Relaxed structures: Fdd2 Au2O3(010) on Cmcm Ta3N5(001)

1 cell of Au2O3(010) on 1 of Ta3N5(001), with [001] along [100]; the film is strained by +0.7% and −2.9% in the plane and +1.2% along its normal. The learned potential PET-MAD placed the film on the substrate, for up to three pairs of terminations. DFT then relaxed up to 6 Å on each side of the interface, with the rest of the substrate held and the rest of the film rigid, and the same atoms of each slab alone.

The strained slab of Fdd2 Au2O3(010) alone (14 Au and 21 O atoms), relaxed in r2SCAN+rVV10:
35
Lattice="3.874 0 0 1.937 5.1202 0 0 0 34.56" pbc="T T F"
O 4.587 4.605 6.536
Au 2.148 3.351 7.024
O 3.53 2.008 7.423
Au 2.314 0.612 8.077
O 2.866 4.418 8.694
O 1.981 1.832 9.709
Au 3.41 3.204 10.198
O 4.691 4.557 10.794
Au 1.495 0.813 11.369
O 3.938 2.188 11.841
O 2.968 4.749 12.953
Au 4.409 3.36 13.428
O 1.811 2.001 14.02
Au 0.534 0.641 14.618
O 4.908 4.368 15.093
O 3.939 1.807 16.207
Au 1.501 3.197 16.684
O 2.78 4.554 17.281
Au 3.438 0.795 17.871
O 2.001 2.188 18.349
O 4.905 4.749 19.462
Au 2.472 3.36 19.937
O 3.748 2.001 20.529
Au 2.471 0.641 21.127
O 2.971 4.368 21.602
O 2.002 1.807 22.716
Au 3.438 3.183 23.194
O 4.708 4.549 23.775
Au 1.484 0.784 24.369
O 3.912 2.151 24.853
O 2.856 4.71 25.871
Au 4.226 3.36 26.504
O 1.539 1.974 27.239
Au 4.035 0.617 27.546
O 4.529 4.518 28.052
